Relaxed structures: Mg4AsCl5

In Mg4AsCl5, one Cl atom in 15 (site 2 of 2) was replaced by S, Br or Te. All runs used one cell of 30 atoms, in which the atoms and the lattice relaxed.

Mg4AsCl5 (P31m), relaxed in PBEsol (VASP):
{"group": "P31m", "cell": {"a": 7.481, "c": 5.135}, "sites": [["As", "1a", 0, 0, 0.5], ["Cl", "2b", "1/3", "2/3", 0.4999], ["Cl", "3c", 0, 0.3431, 0], ["Mg", "1a", 0, 0, 0], ["Mg", "3c", 0, 0.3378, 0.5001]]}

S substituting for Cl (site 2 of 2) in Mg4AsCl5 (P31m), 1 in 15, spin-polarized, relaxed in PBEsol (VASP):
{"group": "R3", "cell": {"a": 12.939, "c": 15.561}, "sites": [["As", "9b", 0.0007, 0.669, 0.1667], ["Cl", "3a", 0, 0, 0.1634], ["Cl", "3a", 0, 0, 0.837], ["Cl", "9b", 0.003, 0.3354, 0.1666], ["Cl", "9b", 0.216, 0.4445, 0.6663], ["Cl", "9b", 0.2188, 0.1103, 0.6709], ["Cl", "9b", 0.2209, 0.1118, 0.3296], ["Mg", "9b", 0.0033, 0.6694, 0.6667], ["Mg", "9b", 0.2135, 0.1055, 0.5], ["Mg", "9b", 0.2179, 0.4457, 0.8327], ["Mg", "9b", 0.2206, 0.445, 0.5006], ["S", "3a", 0, 0, 0.4994]]}

Br substituting for Cl (site 2 of 2) in Mg4AsCl5 (P31m), 1 in 15, relaxed in PBEsol (VASP):
{"group": "R3", "cell": {"a": 13.049, "c": 15.411}, "sites": [["As", "9b", 0.0002, 0.6646, 0.5], ["Br", "3a", 0, 0, 0.5025], ["Cl", "3a", 0, 0, 0.1695], ["Cl", "3a", 0, 0, 0.8285], ["Cl", "9b", 0.0009, 0.3362, 0.5], ["Cl", "9b", 0.2139, 0.4386, 0.3339], ["Cl", "9b", 0.2152, 0.4426, 0.0003], ["Cl", "9b", 0.2161, 0.1048, 0.9993], ["Mg", "9b", 0.0004, 0.665, 0.6667], ["Mg", "9b", 0.2154, 0.4364, 0.1668], ["Mg", "9b", 0.2204, 0.108, 0.1667], ["Mg", "9b", 0.2205, 0.1088, 0.8331]]}

Te substituting for Cl (site 2 of 2) in Mg4AsCl5 (P31m), 1 in 15, spin-polarized, relaxed in PBEsol (VASP):
{"group": "R3", "cell": {"a": 13.163, "c": 15.455}, "sites": [["As", "9b", 0.0059, 0.6714, 0.5001], ["Cl", "3a", 0, 0, 0.4941], ["Cl", "3a", 0, 0, 0.834], ["Cl", "9b", 0.0009, 0.3391, 0.1668], ["Cl", "9b", 0.2135, 0.435, 0.003], ["Cl", "9b", 0.2166, 0.1063, 0.6644], ["Cl", "9b", 0.219, 0.4453, 0.6664], ["Mg", "9b", 0.002, 0.6686, 0.6667], ["Mg", "9b", 0.2094, 0.4261, 0.8329], ["Mg", "9b", 0.2197, 0.107, 0.8327], ["Mg", "9b", 0.2207, 0.1107, 0.5002], ["Te", "3a", 0, 0, 0.172]]}
